Relaxed structures from a DFT study of F on O's site next to interstitial H in Al2O3 (C2/m)

They can include metastable forms and reference structures, such as a clean host or a free molecule. Learned potentials proposed many of the starting structures, and made any amorphous part.

A periodic cell (Al76FHO113, charge -2), relaxed in DD-r2SCAN (33.2% exact exchange):
191
Lattice="1.3586 11.5454 -5.41 -10.3475 5.7727 -5.41 3.1359 7.2159 10.82" pbc="T T T"
Al -8.302 17.279 -9.222
O -7.936 11.55 -7.504
O -7.947 14.427 -7.529
O -7.952 17.322 -7.524
Al -5.154 12.985 -7.016
Al -5.145 15.871 -6.993
O -4.23 11.539 -6.723
O -4.218 14.422 -6.742
Al -8.246 10.109 -6.374
Al -8.252 12.996 -6.38
Al -2.391 14.424 -6.403
Al -8.255 15.876 -6.402
O -6.43 10.106 -5.763
O -0.573 11.521 -5.796
O -6.43 12.991 -5.775
O -6.461 15.866 -5.796
O -6.47 18.776 -5.793
O -2.562 10.1 -5.053
O -2.546 12.959 -5.068
O -8.399 14.441 -5.054
O -2.516 15.793 -5.076
O -8.398 8.652 -5.036
O -8.408 11.545 -5.037
Al -0.691 12.906 -4.482
Al -6.579 5.767 -4.416
Al -6.59 8.658 -4.409
Al -0.742 10.075 -4.421
Al -6.585 11.557 -4.422
Al -6.556 14.462 -4.42
Al -6.663 17.331 -4.414
Al -6.566 20.184 -4.422
O 1.145 12.931 -4.159
O -4.929 17.343 -4.178
O -4.766 8.672 -4.094
O 1.091 10.08 -4.105
O -4.758 11.578 -4.099
O -4.734 14.5 -4.121
Al -3.841 7.226 -3.805
Al -3.842 10.126 -3.81
Al -3.832 13.047 -3.823
Al -3.807 16.037 -3.762
Al -3.767 18.611 -3.774
H -2.814 17.307 -3.469
O -0.878 14.279 -3.412
O -6.9 4.329 -3.287
O -6.892 7.208 -3.283
O -1.055 8.65 -3.29
O -6.89 10.107 -3.295
O -1.033 11.509 -3.31
O -6.896 13 -3.31
O -6.93 15.871 -3.275
O -6.98 18.784 -3.284
O -6.897 21.643 -3.295
F -1.721 15.956 -2.271
O -3.435 4.329 -2.127
O -3.411 7.211 -2.128
O -3.451 10.108 -2.118
O -3.463 13.008 -2.117
O -3.951 15.86 -2.012
O -3.549 18.825 -2.033
Al -0.712 14.558 -1.668
Al -0.658 5.777 -1.596
Al -6.51 7.205 -1.573
Al -0.659 8.678 -1.588
Al -6.503 10.083 -1.598
Al -0.65 11.594 -1.61
Al -6.571 12.95 -1.604
Al -6.416 15.877 -1.601
Al -6.556 18.81 -1.6
Al -6.528 21.678 -1.6
O 0.284 4.334 -1.321
O -5.561 5.766 -1.32
O 0.271 7.223 -1.321
O -5.57 8.647 -1.323
O 0.273 10.129 -1.322
O -5.595 11.535 -1.319
O 0.244 13.059 -1.323
O 0.362 15.919 -1.303
O -5.625 20.246 -1.28
O -5.676 14.35 -1.21
O -5.669 17.4 -1.211
Al -3.73 5.774 -0.975
Al -3.729 8.648 -0.969
Al -3.764 11.548 -0.991
Al 2.068 13.019 -1
Al -3.79 20.23 -0.96
Al -3.842 14.419 -0.947
Al -3.819 17.353 -0.95
O -1.91 2.847 -0.436
O -1.927 5.729 -0.353
O -1.925 8.706 -0.367
O -7.779 10.093 -0.359
O -1.941 11.562 -0.376
O -7.818 12.966 -0.344
O -1.976 14.424 -0.349
O -1.971 17.37 -0.349
O -3.879 7.258 0.312
O -3.92 10.115 0.361
O 1.913 11.55 0.358
O -3.932 12.975 0.37
O 1.948 14.44 0.362
O -3.937 15.879 0.429
O -3.939 18.789 0.416
O -3.92 21.657 0.373
Al -2.064 4.232 0.918
Al -2.093 10.1 0.97
Al -7.955 11.538 0.99
Al -2.099 13.008 0.967
Al -2.113 15.891 0.961
Al -2.106 18.75 0.966
Al -2.096 7.142 1.14
O -0.251 4.314 1.283
O -0.23 7.245 1.285
O -6.099 8.582 1.325
O -0.263 10.109 1.316
O -6.127 11.514 1.323
O -0.274 12.999 1.316
O -0.288 15.873 1.314
O -0.281 18.771 1.326
O -6.147 20.193 1.33
O -6.133 14.419 1.36
O -6.144 17.309 1.366
Al 0.648 2.856 1.597
Al 0.641 5.777 1.611
Al 0.683 8.676 1.604
Al -5.201 10.044 1.601
Al 0.644 11.558 1.605
Al -5.205 12.963 1.606
Al 0.66 14.442 1.583
Al -5.208 15.866 1.64
Al 0.637 17.319 1.575
Al -5.214 18.753 1.628
Al -5.204 21.625 1.602
O -2.411 8.702 2.13
O -2.397 11.555 2.104
O -2.417 14.434 2.119
O -2.415 17.321 2.126
O -2.413 20.206 2.115
O 1.075 2.887 3.276
O 1.1 5.786 3.29
O 1.058 8.653 3.302
O -4.816 10.113 3.302
O 1.04 11.553 3.298
O -4.789 12.987 3.299
O 1.035 14.439 3.292
O -4.791 15.879 3.324
O 1.037 17.313 3.281
O 1.049 20.193 3.284
Al -2.056 5.768 3.609
Al -2.017 8.637 3.825
Al -2.011 11.53 3.799
Al -2.02 14.428 3.803
Al -2.024 17.315 3.809
O -1.083 7.207 4.137
O -1.079 10.092 4.102
O -6.935 11.56 4.1
O -1.094 12.984 4.099
O -6.915 14.434 4.078
O -1.096 15.872 4.104
Al 0.754 4.334 4.421
Al 0.717 7.204 4.431
Al 0.756 10.098 4.418
Al -5.104 11.546 4.42
Al 0.726 12.993 4.423
Al -5.1 14.429 4.434
Al 0.726 15.879 4.417
Al 0.728 18.758 4.412
O 2.571 10.106 5.039
O -3.288 11.54 5.047
O 2.539 15.886 5.048
O -3.306 8.681 5.059
O 2.52 13.016 5.061
O -3.29 14.429 5.056
O 0.593 5.773 5.791
O 0.585 8.666 5.777
O 0.579 11.546 5.769
O -5.248 12.972 5.77
O 0.566 14.442 5.772
Al 2.402 8.656 6.377
Al -3.452 10.095 6.399
Al 2.397 11.539 6.38
Al 2.378 14.422 6.406
O -1.628 10.107 6.724
O -1.625 12.992 6.72
Al -0.702 8.66 7.003
Al -0.696 11.548 7.008
O 2.086 7.216 7.526
O 2.081 10.097 7.506
O 2.073 12.979 7.529
Al 2.492 7.227 9.209
Al 2.507 10.103 9.183

A periodic cell (Al76FHO113, charge +2), relaxed in r2SCAN:
191
Lattice="1.3651 11.64 -5.4524 -10.4439 5.82 -5.4524 3.1743 7.275 10.9047" pbc="T T T"
Al -8.43 14.559 -9.277
Al -8.416 17.464 -9.293
O -8.02 11.641 -7.589
O -8.025 14.547 -7.577
O -8.017 17.459 -7.584
Al -5.208 13.098 -7.064
Al -5.213 16.011 -7.052
O -4.266 11.644 -6.787
O -4.267 14.556 -6.774
Al -2.436 14.52 -6.476
Al -8.326 10.186 -6.445
Al -8.328 13.093 -6.445
Al -8.335 16.004 -6.449
O -6.498 10.188 -5.815
O -0.592 11.636 -5.817
O -6.5 13.095 -5.817
O -6.51 16.001 -5.813
O -6.503 18.911 -5.813
O -8.495 8.74 -5.084
O -2.581 10.181 -5.092
O -8.492 11.64 -5.088
O -2.578 13.1 -5.097
O -8.498 14.541 -5.081
O -2.552 16.032 -5.05
Al -6.654 5.827 -4.451
Al -6.655 8.734 -4.454
Al -0.752 10.177 -4.462
Al -6.65 11.638 -4.452
Al -0.753 13.055 -4.458
Al -6.66 14.543 -4.453
Al -6.695 17.446 -4.458
Al -6.69 20.377 -4.459
O -4.811 8.724 -4.117
O 1.085 10.191 -4.127
O -4.809 11.638 -4.132
O 1.083 13.098 -4.131
O -4.811 14.544 -4.127
O -4.843 17.43 -4.132
Al -3.868 7.271 -3.836
Al -3.874 10.182 -3.849
Al -3.871 13.088 -3.847
Al -3.88 15.989 -3.832
O -6.97 4.374 -3.308
O -6.981 7.277 -3.325
O -1.065 8.725 -3.325
O -6.967 10.185 -3.315
O -1.078 11.629 -3.317
O -6.968 13.092 -3.316
O -1.063 14.556 -3.342
O -6.978 16 -3.317
O -6.972 18.914 -3.325
O -6.981 21.827 -3.322
O -3.397 18.948 -2.261
O -3.47 4.363 -2.119
O -3.459 7.267 -2.117
O -3.471 10.187 -2.136
O -3.455 13.097 -2.139
O -3.449 16.025 -2.128
Al -0.659 5.815 -1.609
Al -6.594 7.275 -1.626
Al -0.649 8.735 -1.63
Al -6.562 10.186 -1.61
Al -0.672 11.634 -1.611
Al -6.55 13.099 -1.614
Al -0.678 14.533 -1.626
Al -6.554 16.012 -1.619
Al -6.586 18.917 -1.617
Al -6.572 21.824 -1.617
Al -0.578 17.45 -1.439
O -5.592 17.483 -1.362
O 0.266 4.36 -1.309
O -5.637 5.83 -1.302
O 0.26 7.274 -1.303
O -5.632 8.716 -1.313
O 0.269 10.186 -1.315
O -5.619 11.638 -1.32
O 0.263 13.09 -1.331
O -5.61 14.56 -1.33
O 0.287 15.978 -1.342
O -5.614 20.359 -1.349
Al -3.801 5.81 -1.001
Al -3.798 8.748 -1.029
Al -3.786 11.645 -1.003
Al 2.104 13.09 -1.002
Al -3.778 14.534 -1
Al -3.807 17.393 -0.922
Al -3.828 20.46 -0.911
O -1.952 2.891 -0.402
O -1.954 8.74 -0.371
O -7.86 10.185 -0.367
O -1.964 11.633 -0.357
O -7.845 13.096 -0.368
O -1.957 14.562 -0.365
O -1.972 17.486 -0.378
O -1.942 5.817 -0.294
O -3.952 18.921 0.314
O -3.923 7.249 0.388
O -3.947 10.161 0.377
O 1.936 11.634 0.367
O -3.943 13.096 0.362
O 1.946 14.549 0.36
O -3.944 16.008 0.378
O -3.948 21.831 0.387
Al -2.078 4.241 0.874
Al -2.066 7.364 0.878
Al -2.134 10.209 1.004
Al -8.015 11.641 0.999
Al -2.121 13.093 1.005
Al -2.116 15.988 1.033
Al -2.108 18.927 1.011
O -0.307 4.378 1.348
O -6.209 8.755 1.311
O -0.304 10.166 1.343
O -6.176 11.645 1.327
O -0.288 13.091 1.323
O -6.174 14.549 1.32
O -0.275 16.017 1.307
O -6.168 17.462 1.306
O -0.267 18.907 1.304
O -6.173 20.372 1.312
Al -5.349 7.273 1.439
O -0.302 7.262 1.355
Al 0.661 2.91 1.614
Al 0.678 5.817 1.613
Al 0.667 8.726 1.618
Al -5.247 10.195 1.622
Al 0.644 11.632 1.615
Al -5.236 13.098 1.613
Al 0.653 14.547 1.61
Al -5.249 16.003 1.625
Al 0.684 17.459 1.626
Al -5.241 18.918 1.608
O -2.448 11.634 2.145
O -2.435 14.546 2.142
O -2.439 17.468 2.125
O -2.431 20.376 2.124
O -2.469 8.659 2.172
F -2.45 5.844 2.269
H -3.837 7.575 3.021
O 1.069 2.906 3.318
O 1.065 5.817 3.319
O 1.068 8.732 3.321
O -4.845 10.183 3.332
O 1.071 11.646 3.315
O -4.826 13.1 3.319
O 1.062 14.551 3.315
O -4.842 16.009 3.325
O 1.074 17.456 3.325
O 1.066 20.357 3.309
Al -2.034 17.465 3.841
Al -1.968 8.76 3.871
Al -2.034 11.656 3.852
Al -2.031 14.556 3.853
O -1.062 7.283 4.128
O -1.071 10.214 4.132
O -6.992 11.633 4.128
O -1.093 13.102 4.135
O -6.989 14.538 4.125
O -1.093 16.012 4.123
Al 0.777 4.355 4.453
Al 0.793 7.28 4.459
Al 0.776 10.198 4.455
Al -5.154 11.668 4.455
Al 0.747 13.098 4.454
Al -5.151 14.552 4.46
Al 0.749 16.001 4.456
Al 0.748 18.905 4.452
O -3.327 8.711 5.053
O 2.601 10.195 5.078
O -3.324 11.635 5.098
O 2.586 13.095 5.088
O -3.324 14.554 5.094
O 2.587 15.996 5.085
O 0.591 5.82 5.808
O 0.604 8.732 5.81
O 0.6 11.641 5.819
O -5.313 13.095 5.817
O 0.594 14.547 5.818
Al 2.434 8.728 6.446
Al 2.428 11.643 6.445
Al 2.423 14.548 6.445
Al -3.47 10.21 6.471
O -1.632 10.18 6.775
O -1.637 13.092 6.791
Al -0.688 8.724 7.055
Al -0.692 11.639 7.066
O 2.106 7.275 7.581
O 2.118 10.185 7.572
O 2.112 13.093 7.592
Al 2.509 7.267 9.29
Al 2.534 10.169 9.266

A periodic cell (Al76FHO113), relaxed in r2SCAN:
191
Lattice="1.3651 11.64 -5.4524 -10.4439 5.82 -5.4524 3.1743 7.275 10.9047" pbc="T T T"
Al -8.402 17.455 -9.292
O -8.03 11.646 -7.58
O -8.026 14.56 -7.586
O -8.023 17.477 -7.581
Al -5.203 13.093 -7.062
Al -5.205 16.006 -7.067
O -4.265 11.639 -6.773
O -4.263 14.552 -6.777
Al -8.33 13.103 -6.45
Al -2.429 14.524 -6.476
Al -8.333 16.024 -6.451
Al -8.327 10.189 -6.44
O -6.498 10.188 -5.807
O -0.585 11.633 -5.826
O -6.502 13.096 -5.825
O -6.5 16.007 -5.824
O -6.495 18.91 -5.81
O -8.492 8.74 -5.077
O -2.579 10.185 -5.093
O -8.488 11.641 -5.087
O -2.576 13.091 -5.108
O -8.489 14.556 -5.089
O -2.555 16.033 -5.036
Al -6.65 5.818 -4.454
Al -0.748 10.177 -4.461
Al -6.65 11.642 -4.454
Al -0.728 13.043 -4.476
Al -6.657 14.55 -4.461
Al -6.66 17.469 -4.462
Al -6.657 8.73 -4.447
Al -6.647 20.362 -4.441
O 1.114 13.085 -4.155
O -4.815 14.538 -4.159
O -4.815 17.474 -4.151
O -4.811 8.731 -4.122
O 1.095 10.184 -4.133
O -4.807 11.644 -4.134
Al -3.874 7.276 -3.837
Al -3.873 10.188 -3.848
Al -3.863 13.096 -3.849
Al -3.916 16.004 -3.838
O -0.999 14.49 -3.416
O -6.97 4.364 -3.32
O -6.963 7.27 -3.318
O -1.07 8.731 -3.33
O -6.958 10.188 -3.317
O -1.062 11.626 -3.326
O -6.97 13.097 -3.327
O -6.955 16.007 -3.323
O -6.965 18.911 -3.311
O -6.959 21.825 -3.314
O -3.485 4.367 -2.118
O -3.469 7.276 -2.126
O -9.308 8.725 -2.142
O -3.48 10.194 -2.139
O -3.472 13.109 -2.138
O -3.674 16.007 -2.116
O -3.45 18.892 -2.133
H -1.606 16.095 -2.039
Al -0.724 14.712 -1.662
Al -0.656 5.83 -1.622
Al -6.581 7.272 -1.608
Al -0.64 8.768 -1.638
Al -6.552 10.183 -1.614
Al -0.656 11.709 -1.615
Al -6.589 13.085 -1.614
Al -6.555 16.004 -1.611
Al -6.582 18.924 -1.605
Al -6.56 21.825 -1.609
Al -0.698 17.299 -1.5
O 0.268 4.37 -1.315
O -5.629 5.82 -1.319
O 0.266 7.294 -1.326
O -5.628 8.721 -1.321
O 0.272 10.229 -1.33
O -5.628 11.642 -1.327
O 0.245 13.189 -1.348
O -5.66 14.528 -1.299
O 0.457 15.997 -1.253
O -5.66 17.48 -1.289
O -5.624 20.369 -1.326
Al -3.797 5.825 -0.989
Al -3.797 8.747 -1.014
Al -3.787 11.654 -1.002
Al 2.088 13.124 -0.999
Al -3.816 14.548 -0.978
Al -3.821 17.46 -0.965
Al -3.782 20.363 -0.993
O -1.951 2.903 -0.434
O -1.943 5.818 -0.35
O -1.945 8.752 -0.4
O -7.828 10.185 -0.352
O -1.957 11.649 -0.369
O -7.865 13.096 -0.356
O -1.984 14.539 -0.327
O -1.995 17.501 -0.269
O -3.92 7.273 0.377
O -3.942 10.183 0.36
O 1.95 11.646 0.364
O -3.96 13.088 0.366
O 1.991 14.538 0.385
O -3.97 16.009 0.391
O -3.97 18.932 0.373
O -3.944 21.824 0.364
Al -2.078 4.253 0.876
Al -2.063 7.381 0.883
Al -2.112 10.222 0.994
Al -8.013 11.648 1.011
Al -2.115 13.117 0.989
Al -2.143 16.007 1.029
Al -2.128 18.908 1.019
O -0.294 4.382 1.348
O -0.266 7.277 1.311
O -6.168 8.731 1.329
O -0.273 10.188 1.317
O -6.174 11.641 1.332
O -0.275 13.098 1.325
O -6.186 14.551 1.338
O -0.287 16.011 1.333
O -6.196 17.462 1.341
O -0.277 18.909 1.326
O -6.19 20.374 1.326
Al 0.66 2.908 1.626
Al 0.682 5.827 1.623
Al -5.237 7.278 1.613
Al 0.669 8.737 1.612
Al -5.233 10.189 1.613
Al 0.661 11.647 1.611
Al -5.242 13.099 1.618
Al 0.664 14.556 1.594
Al -5.257 16.008 1.629
Al 0.67 17.457 1.607
Al -5.256 18.918 1.617
Al -5.239 21.823 1.607
F -2.348 5.971 2.073
O -2.409 8.733 2.106
O -2.429 11.65 2.132
O -2.431 20.374 2.137
O -2.446 14.549 2.155
O -2.46 17.462 2.173
O 1.134 5.83 3.313
O 1.045 8.712 3.321
O -4.829 10.179 3.32
O 1.055 11.631 3.32
O -4.834 13.095 3.324
O 1.059 14.545 3.311
O -4.851 16.009 3.334
O 1.067 17.454 3.317
O 1.062 20.358 3.305
Al -2.032 8.676 3.828
Al -2.026 11.619 3.839
Al -2.027 14.542 3.852
Al -2.027 17.455 3.861
O -1.131 7.183 4.093
O -1.103 10.15 4.121
O -6.986 11.639 4.131
O -1.096 13.081 4.135
O -6.986 14.549 4.123
O -1.09 15.999 4.141
Al 0.741 13.091 4.449
Al 0.751 15.999 4.447
Al 0.749 18.905 4.446
Al 0.841 4.36 4.459
Al 0.732 7.25 4.457
Al 0.741 10.171 4.452
Al -5.145 11.637 4.456
Al -5.149 14.549 4.463
O -3.321 8.725 5.086
O 2.575 10.181 5.076
O -3.316 11.635 5.089
O 2.568 13.1 5.09
O -3.322 14.553 5.095
O 2.584 16.001 5.082
O 0.619 5.834 5.836
O 0.578 8.718 5.805
O 0.584 11.635 5.816
O -5.303 13.09 5.818
O 0.588 14.551 5.817
Al 2.422 8.722 6.432
Al -3.477 10.182 6.443
Al 2.415 11.638 6.435
Al 2.416 14.548 6.444
O -1.638 10.186 6.781
O -1.635 13.095 6.783
Al -0.708 8.724 7.053
Al -0.7 11.64 7.07
O 2.113 7.282 7.591
O 2.1 10.182 7.565
O 2.097 13.094 7.584
Al 2.524 7.273 9.291
Al 2.536 10.181 9.253

A periodic cell (Al76FHO113, charge -2), relaxed in r2SCAN:
191
Lattice="1.3651 11.64 -5.4524 -10.4439 5.82 -5.4524 3.1743 7.275 10.9047" pbc="T T T"
Al -8.385 17.421 -9.294
O -8.015 11.644 -7.563
O -8.025 14.544 -7.588
O -8.029 17.464 -7.584
Al -5.206 13.091 -7.07
Al -5.196 16.002 -7.048
O -4.274 11.634 -6.776
O -4.263 14.539 -6.795
Al -2.419 14.541 -6.456
Al -8.334 16.006 -6.454
Al -8.326 10.191 -6.425
Al -8.332 13.103 -6.431
O -6.493 10.189 -5.808
O -0.585 11.615 -5.841
O -6.493 13.096 -5.821
O -6.524 15.994 -5.842
O -6.533 18.93 -5.838
O -8.477 8.723 -5.075
O -2.59 10.183 -5.092
O -8.487 11.638 -5.075
O -2.574 13.064 -5.108
O -8.478 14.558 -5.093
O -2.545 15.92 -5.118
Al -0.753 10.157 -4.454
Al -6.647 11.652 -4.455
Al -0.702 13.009 -4.516
Al -6.618 14.58 -4.452
Al -6.627 20.349 -4.455
Al -6.642 5.814 -4.449
Al -6.653 8.729 -4.441
Al -6.727 17.473 -4.447
O 1.151 13.037 -4.191
O -4.781 14.62 -4.153
O -4.979 17.485 -4.21
O -4.813 8.743 -4.127
O 1.097 10.163 -4.138
O -4.805 11.673 -4.132
Al -3.871 13.154 -3.854
Al -3.88 7.285 -3.836
Al -3.881 10.209 -3.84
Al -3.845 16.169 -3.793
Al -3.805 18.762 -3.804
H -2.847 17.45 -3.505
O -0.892 14.392 -3.437
O -6.963 4.364 -3.313
O -6.955 7.267 -3.308
O -1.066 8.72 -3.315
O -6.954 10.19 -3.32
O -1.045 11.602 -3.336
O -6.96 13.106 -3.335
O -6.997 16.001 -3.3
O -7.045 18.938 -3.309
O -6.96 21.821 -3.32
F -1.73 16.097 -2.302
O -3.469 4.364 -2.145
O -3.444 7.27 -2.146
O -3.485 10.192 -2.136
O -3.497 13.114 -2.134
O -3.977 15.99 -2.029
O -3.583 18.978 -2.049
Al -0.717 14.677 -1.682
Al -0.665 5.824 -1.607
Al -6.567 7.265 -1.585
Al -0.664 8.75 -1.599
Al -6.56 10.166 -1.61
Al -0.655 11.689 -1.622
Al -6.627 13.057 -1.616
Al -6.481 16.007 -1.613
Al -6.612 18.963 -1.612
Al -6.585 21.854 -1.612
O 0.285 4.369 -1.329
O -5.612 5.813 -1.329
O 0.272 7.282 -1.329
O -5.62 8.719 -1.332
O 0.275 10.212 -1.333
O -5.645 11.63 -1.328
O 0.247 13.166 -1.334
O 0.365 16.052 -1.311
O -5.675 20.41 -1.29
O -5.726 14.471 -1.223
O -5.719 17.539 -1.224
Al -3.764 5.822 -0.985
Al -3.762 8.72 -0.979
Al -3.798 11.643 -1.001
Al 2.085 13.126 -1.01
Al -3.876 14.537 -0.957
Al -3.853 17.493 -0.958
Al -3.824 20.395 -0.97
O -1.929 2.869 -0.439
O -1.946 5.773 -0.356
O -1.943 8.783 -0.372
O -7.849 10.176 -0.362
O -1.958 11.659 -0.38
O -1.993 14.544 -0.354
O -7.887 13.074 -0.347
O -1.987 17.512 -0.35
O -3.913 7.319 0.313
O -3.953 10.199 0.364
O 1.932 11.645 0.361
O -3.966 13.083 0.372
O 1.966 14.559 0.365
O -3.97 16.009 0.433
O -3.973 18.941 0.419
O -3.953 21.834 0.376
Al -2.083 4.263 0.927
Al -2.11 10.183 0.977
Al -8.023 11.633 1
Al -2.115 13.115 0.975
Al -2.129 16.021 0.97
Al -2.123 18.903 0.977
Al -2.117 7.194 1.163
O -0.255 4.35 1.297
O -0.234 7.301 1.299
O -6.151 8.652 1.336
O -0.264 10.192 1.326
O -6.179 11.609 1.333
O -0.275 13.106 1.325
O -0.288 16.004 1.324
O -0.282 18.924 1.336
O -6.199 20.358 1.339
O -6.186 14.537 1.369
O -6.196 17.451 1.374
Al 0.654 2.88 1.61
Al 0.648 5.824 1.624
Al 0.687 8.746 1.617
Al -5.247 10.127 1.613
Al 0.65 11.652 1.617
Al -5.25 13.07 1.618
Al 0.666 14.56 1.595
Al 0.644 17.461 1.588
Al -5.26 18.907 1.641
Al -5.249 21.803 1.614
Al -5.254 15.997 1.652
O -2.431 8.775 2.147
O -2.415 11.65 2.12
O -2.435 14.553 2.136
O -2.434 17.462 2.144
O -2.431 20.371 2.133
O 1.087 2.911 3.301
O 1.114 5.833 3.316
O 1.071 8.726 3.327
O -4.856 10.195 3.327
O 1.052 11.648 3.323
O -4.828 13.093 3.323
O 1.047 14.557 3.317
O -4.831 16.008 3.349
O 1.049 17.455 3.306
O 1.06 20.358 3.309
Al -2.066 5.821 3.642
Al -2.023 11.626 3.828
Al -2.032 14.546 3.833
Al -2.036 17.456 3.84
Al -2.03 8.709 3.855
O -1.085 10.176 4.135
O -6.991 11.654 4.132
O -1.099 13.09 4.132
O -6.972 14.551 4.111
O -1.101 16.002 4.136
O -1.084 7.27 4.173
Al 0.738 18.911 4.445
Al 0.765 4.37 4.455
Al 0.73 7.265 4.464
Al 0.766 10.181 4.451
Al -5.144 11.64 4.452
Al 0.737 13.1 4.456
Al -5.141 14.547 4.466
Al 0.737 16.009 4.45
O -3.331 8.751 5.098
O 2.596 10.189 5.079
O -3.312 11.634 5.085
O 2.548 13.122 5.1
O -3.315 14.548 5.094
O 2.566 16.016 5.087
O 0.606 5.821 5.838
O 0.597 8.738 5.824
O 0.59 11.641 5.815
O -5.288 13.078 5.816
O 0.577 14.56 5.818
Al 2.43 8.727 6.43
Al 2.424 11.634 6.433
Al -3.476 10.177 6.451
Al 2.406 14.54 6.458
O -1.636 10.189 6.776
O -1.634 13.099 6.772
Al -0.703 8.73 7.057
Al -0.698 11.642 7.062
O 2.113 7.275 7.586
O 2.108 10.18 7.567
O 2.101 13.085 7.59
Al 2.525 7.286 9.282
Al 2.54 10.186 9.257
